Relaxed structures: P-31m BaSb2O6(11-20) on P-3m1 SrMg2N2(10-11)

2 cells of BaSb2O6(11-20) on 4 of SrMg2N2(10-11), with [1-100] along [01-1-1]; the film is strained by −0.5% and −3.5% in the plane and +1.8% along its normal. The learned potential PET-MAD placed the film on the substrate, for up to three pairs of terminations. DFT then relaxed up to 6 Å on each side of the interface, with the rest of the substrate held and the rest of the film rigid, and the same atoms of each slab alone.

The interface (14 Ba, 56 Mg, 56 N, 84 O, 28 Sb and 28 Sr atoms), relaxed in r2SCAN+rVV10:
266
Lattice="-5.404 7.0607 0 -9.0067 -7.0607 0 0 0 51.2" pbc="T T F"
Mg -9.01 -4.285 6.552
Mg -10.812 2.776 6.552
Mg -7.209 2.776 6.552
Mg -3.606 2.776 6.552
Sr -12.607 -1.145 7.014
Sr -9.004 -1.145 7.014
Sr -5.401 -1.145 7.014
Sr -1.798 -1.145 7.014
N -10.81 -3.344 7.059
N -7.208 -3.344 7.059
N -9.009 3.717 7.059
N -5.406 3.717 7.059
N -9.008 -6.245 7.463
N -10.81 0.815 7.463
N -7.207 0.815 7.463
N -3.604 0.815 7.463
Mg -7.209 -5.318 8.143
Mg -9.01 1.743 8.143
Mg -5.407 1.743 8.143
Mg -1.805 1.743 8.143
Mg -10.809 -2.837 9.138
Mg -7.206 -2.837 9.138
Mg -9.008 4.224 9.138
Mg -5.405 4.224 9.138
N -12.61 -1.889 9.829
N -9.007 -1.889 9.829
N -5.405 -1.889 9.829
N -7.206 5.171 9.829
Sr -9.007 -6.932 10.019
Sr -10.808 0.129 10.019
Sr -7.205 0.129 10.019
Sr -3.603 0.129 10.019
N -7.205 -4.833 10.198
N -9.007 2.227 10.198
N -5.404 2.227 10.198
N -1.802 2.227 10.198
Mg -9.008 -3.877 10.836
Mg -5.405 -3.877 10.836
Mg -7.206 3.183 10.836
Mg -3.604 3.183 10.836
Mg -12.609 -1.472 11.97
Mg -9.007 -1.472 11.97
Mg -5.404 -1.472 11.97
Mg -7.205 5.588 11.97
N -10.808 -0.509 12.655
N -7.205 -0.509 12.655
N -3.603 -0.509 12.655
N -5.404 6.551 12.655
Sr -7.205 -5.515 12.802
Sr -9.007 1.546 12.802
Sr -5.404 1.546 12.802
Sr -1.801 1.546 12.802
N -9.007 -3.459 12.949
N -5.404 -3.46 12.949
N -7.205 3.601 12.949
N -3.603 3.601 12.949
Mg -10.808 -2.497 13.634
Mg -7.205 -2.497 13.634
Mg -3.603 -2.497 13.634
Mg -5.404 4.564 13.634
Mg -10.808 -0.093 14.769
Mg -7.205 -0.093 14.769
Mg -3.603 -0.094 14.769
Mg -5.404 6.967 14.769
N -12.609 0.869 15.454
N -9.007 0.87 15.454
N -5.404 0.87 15.454
N -1.801 0.87 15.454
Sr -9.007 -4.136 15.601
Sr -5.404 -4.136 15.601
Sr -7.205 2.925 15.601
Sr -3.603 2.925 15.601
N -10.808 -2.081 15.748
N -7.205 -2.081 15.748
N -3.603 -2.081 15.748
N -5.404 4.98 15.748
Mg -12.609 -1.118 16.433
Mg -9.007 -1.118 16.433
Mg -5.404 -1.118 16.433
Mg -1.801 -1.118 16.433
Mg -12.609 1.285 17.568
Mg -9.007 1.285 17.568
Mg -5.404 1.285 17.568
Mg -1.801 1.285 17.568
N -9.007 -4.812 18.253
N -10.808 2.248 18.253
N -7.205 2.248 18.253
N -3.603 2.248 18.253
Sr -10.808 -2.757 18.4
Sr -7.205 -2.757 18.4
Sr -3.603 -2.757 18.4
Sr -5.404 4.303 18.4
N -12.609 -0.702 18.547
N -9.007 -0.702 18.547
N -5.404 -0.702 18.547
N -1.801 -0.702 18.547
Mg -9.007 -6.8 19.232
Mg -10.808 0.261 19.232
Mg -7.205 0.261 19.232
Mg -3.603 0.261 19.232
Mg -9.055 -4.376 20.348
Mg -10.75 2.678 20.331
Mg -7.209 2.68 20.361
Mg -3.596 2.679 20.374
N -7.231 -3.476 20.914
N -5.403 3.61 20.938
N -9.024 3.624 21.019
N -10.764 -3.343 21.099
Sr -8.966 -1.389 21.24
Sr -1.864 -1.305 21.166
Sr -12.522 -1.35 21.32
N -7.212 0.626 21.325
N -3.582 0.698 21.329
N -8.991 -6.326 21.383
Sr -5.545 -1.48 21.356
N -10.784 0.724 21.356
Mg -7.184 -5.378 21.827
Mg -5.404 1.546 21.996
Mg -8.951 1.583 22.041
Mg -1.807 1.72 22.091
Mg -5.452 4.041 22.944
Mg -9.131 3.978 23.155
Mg -10.83 -2.926 23.535
N -7.258 5.024 23.545
N -12.755 -2.1 23.795
N -5.576 -2.139 23.847
N -8.67 2.136 24.047
N -5.487 2.099 24.028
N -2.024 2.103 24.075
Sr -5.367 6.926 24.148
Sr -3.439 -0.021 24.163
Mg -7.389 -3.203 24.338
Sr -7.054 0.115 24.414
Mg -3.801 3.047 24.743
Mg -7.07 3.305 24.773
N -9.313 -2.463 24.944
Sr -10.538 0.731 24.897
N -7.628 -5.189 25.263
Mg -9.723 -4.601 25.596
Mg -5.108 -2.676 25.778
O -1.296 0.018 26.193
O -3.919 -1.261 26.262
O -8.623 -0.069 26.327
O -6.947 -2.526 26.602
O -10.562 2.547 26.575
O -6.7 4.115 26.551
O -3.622 3.095 26.672
Sb -8.882 -1.906 26.876
Sb -7.06 -4.544 27.108
Sb -2.223 -1.382 27.098
Ba -13.127 -1.59 27.448
O -8.997 -3.933 27.47
Sb -3.912 1.437 27.535
Ba -8.293 1.999 27.789
O -10.556 -1.685 28.04
O -12.711 0.86 28.266
O -5.747 1.509 28.349
O -8.534 4.572 28.551
O -8.165 -1.368 28.798
O -1.486 -0.605 28.823
O -6.402 -4 28.999
O -3.484 2.234 29.301
O -9.869 0.858 29.378
O -5.403 4.325 29.369
Ba -10.005 -5.139 29.832
Sb -9.8 -1.089 29.84
Ba -5.788 -1.637 29.902
Sb -11.688 1.337 29.941
Sb -5.297 2.486 30.042
Sb -7.22 4.878 30.001
O -11.652 -0.607 30.437
O -7.204 2.925 30.452
O -9.888 -2.732 30.974
O -7.865 -5.511 31.127
O -3.404 -1.862 31.116
O -5.432 0.816 31.071
O -8.831 -0.504 31.554
O -10.867 2.182 31.585
O -6.359 5.693 31.594
O -4.449 3.104 31.718
O -7.085 -2.648 32.053
O -2.582 0.883 32.053
Sb -7.068 -4.529 32.684
Sb -8.897 -2.134 32.681
Ba -12.935 -1.566 32.681
Sb -2.564 -0.998 32.684
Sb -4.394 1.396 32.681
Ba -8.432 1.964 32.681
O -8.881 -4.015 33.309
O -4.377 -0.485 33.309
O -10.547 -1.833 33.746
O -12.62 0.861 33.747
O -6.044 1.697 33.746
O -8.116 4.391 33.747
O -6.051 -3.993 34.324
O -8.12 -1.303 34.326
O -1.547 -0.463 34.324
O -3.616 2.228 34.326
O -9.787 0.883 34.759
O -5.284 4.413 34.759
Ba -10.233 -5.096 35.387
Ba -5.73 -1.566 35.387
Sb -9.77 -0.998 35.389
Sb -11.599 1.396 35.387
Sb -5.266 2.532 35.389
Sb -7.096 4.926 35.387
O -11.583 -0.485 36.014
O -7.079 3.045 36.014
O -7.845 -5.363 36.451
O -9.918 -2.67 36.452
O -3.341 -1.833 36.451
O -5.414 0.861 36.452
O -8.753 -0.463 37.03
O -10.822 2.228 37.032
O -4.249 3.067 37.03
O -6.318 5.758 37.032
O -7.085 -2.648 37.465
O -2.582 0.883 37.465
Sb -7.068 -4.529 38.095
Sb -8.897 -2.134 38.093
Ba -12.935 -1.566 38.092
Sb -2.564 -0.998 38.095
Sb -4.394 1.396 38.093
Ba -8.432 1.964 38.092
O -8.881 -4.015 38.72
O -4.377 -0.485 38.72
O -10.547 -1.833 39.157
O -12.62 0.861 39.158
O -6.044 1.697 39.157
O -8.116 4.391 39.158
O -6.035 -3.984 39.725
O -8.105 -1.292 39.724
O -1.532 -0.453 39.725
O -3.602 2.239 39.724
O -9.748 0.906 40.216
O -5.245 4.436 40.216
Sb -9.739 -0.992 40.798
Sb -11.574 1.416 40.792
Sb -5.235 2.538 40.798
Sb -7.071 4.946 40.792
Ba -10.359 -5.195 41.017
Ba -5.855 -1.664 41.017
O -11.532 -0.457 41.475
O -7.029 3.074 41.475
O -7.886 -5.398 41.749
O -3.382 -1.868 41.749
O -9.956 -2.715 41.756
O -5.453 0.815 41.756
O -8.645 -0.617 42.449
O -4.141 2.913 42.449
O -10.922 2.343 42.46
O -6.419 5.873 42.46
O -7.16 -2.732 43.433
O -2.656 0.799 43.433
Sb -7.279 -4.726 43.496
Sb -9.111 -2.312 43.491
Sb -2.776 -1.196 43.496
Sb -4.608 1.218 43.491
Ba -12.801 -1.475 43.572
Ba -8.297 2.055 43.572
O -9.162 -4.252 43.903
O -4.659 -0.722 43.903
O -10.405 -1.635 44.614
O -12.385 0.893 44.605
O -5.902 1.896 44.614
O -7.882 4.423 44.605

The strained slab of P-31m BaSb2O6(11-20) alone (14 Ba, 84 O and 28 Sb atoms), relaxed in r2SCAN+rVV10:
126
Lattice="-5.404 7.0607 0 -9.0067 -7.0607 0 0 0 32" pbc="T T F"
O -8.984 -0.503 6.813
O -10.964 2.051 6.798
O -4.48 3.027 6.813
O -6.46 5.581 6.798
O -6.787 -2.392 7.588
O -2.284 1.138 7.588
Sb -6.858 -4.345 7.912
O -8.803 -3.932 7.875
Sb -8.689 -1.944 7.911
Ba -13.08 -1.659 7.859
Sb -2.354 -0.815 7.912
O -4.299 -0.401 7.875
Sb -4.186 1.586 7.911
Ba -8.577 1.872 7.859
O -10.461 -2.019 8.913
O -12.791 1.023 8.917
O -5.957 1.511 8.913
O -8.288 4.553 8.917
O -6.056 -3.984 9.674
O -8.133 -1.292 9.681
O -1.553 -0.454 9.674
O -3.629 2.238 9.681
O -9.929 0.788 9.88
O -5.426 4.319 9.88
Ba -10.11 -4.992 10.273
Ba -5.607 -1.462 10.273
Sb -9.873 -1.069 10.591
Sb -11.704 1.334 10.584
Sb -5.37 2.462 10.591
Sb -7.2 4.865 10.585
O -11.735 -0.59 11.07
O -7.232 2.94 11.07
O -7.909 -5.379 11.663
O -9.951 -2.72 11.661
O -3.405 -1.849 11.663
O -5.448 0.811 11.661
O -8.932 -0.459 12.244
O -10.87 2.072 12.239
O -4.429 3.072 12.244
O -6.367 5.603 12.239
O -7.093 -2.651 12.661
O -2.59 0.88 12.661
Sb -7.075 -4.532 13.291
Sb -8.905 -2.138 13.289
Ba -12.943 -1.569 13.288
Sb -2.572 -1.002 13.291
Sb -4.402 1.393 13.289
Ba -8.439 1.961 13.288
O -8.888 -4.018 13.916
O -4.385 -0.488 13.916
O -10.555 -1.836 14.353
O -12.627 0.858 14.354
O -6.051 1.694 14.353
O -8.124 4.388 14.354
O -6.058 -3.997 14.932
O -8.127 -1.306 14.934
O -1.555 -0.466 14.932
O -3.624 2.225 14.934
O -9.795 0.88 15.367
O -5.292 4.41 15.367
Ba -10.241 -5.099 15.994
Ba -5.737 -1.569 15.994
Sb -9.777 -1.001 15.997
Sb -11.607 1.393 15.994
Sb -5.274 2.529 15.997
Sb -7.104 4.923 15.994
O -11.59 -0.488 16.622
O -7.087 3.042 16.622
O -7.853 -5.366 17.059
O -9.925 -2.673 17.06
O -3.349 -1.836 17.059
O -5.422 0.858 17.06
O -8.76 -0.466 17.638
O -10.829 2.225 17.64
O -4.257 3.064 17.638
O -6.326 5.755 17.64
O -7.093 -2.651 18.072
O -2.59 0.88 18.072
Sb -7.075 -4.532 18.703
Sb -8.905 -2.138 18.7
Ba -12.943 -1.569 18.7
Sb -2.572 -1.002 18.703
Sb -4.402 1.393 18.7
Ba -8.439 1.961 18.7
O -8.888 -4.018 19.327
O -4.385 -0.488 19.327
O -10.555 -1.836 19.765
O -12.627 0.858 19.766
O -6.051 1.694 19.765
O -8.124 4.388 19.766
O -6.043 -3.987 20.332
O -8.113 -1.295 20.332
O -1.539 -0.456 20.332
O -3.609 2.236 20.332
O -9.756 0.902 20.824
O -5.253 4.433 20.824
Sb -9.746 -0.995 21.406
Sb -11.582 1.413 21.399
Sb -5.243 2.535 21.406
Sb -7.079 4.943 21.399
Ba -10.367 -5.198 21.624
Ba -5.863 -1.667 21.624
O -11.54 -0.46 22.083
O -7.036 3.071 22.083
O -7.894 -5.401 22.357
O -9.964 -2.718 22.363
O -3.39 -1.871 22.357
O -5.461 0.812 22.363
O -8.652 -0.62 23.056
O -10.93 2.34 23.068
O -4.149 2.91 23.056
O -6.427 5.87 23.068
O -7.168 -2.735 24.04
O -2.664 0.796 24.04
Sb -7.287 -4.729 24.104
Sb -9.119 -2.315 24.099
Sb -2.784 -1.199 24.104
Sb -4.615 1.215 24.099
Ba -12.808 -1.478 24.18
Ba -8.305 2.052 24.18
O -9.17 -4.255 24.511
O -4.666 -0.725 24.511
O -10.413 -1.638 25.222
O -12.393 0.89 25.213
O -5.91 1.893 25.222
O -7.889 4.42 25.213
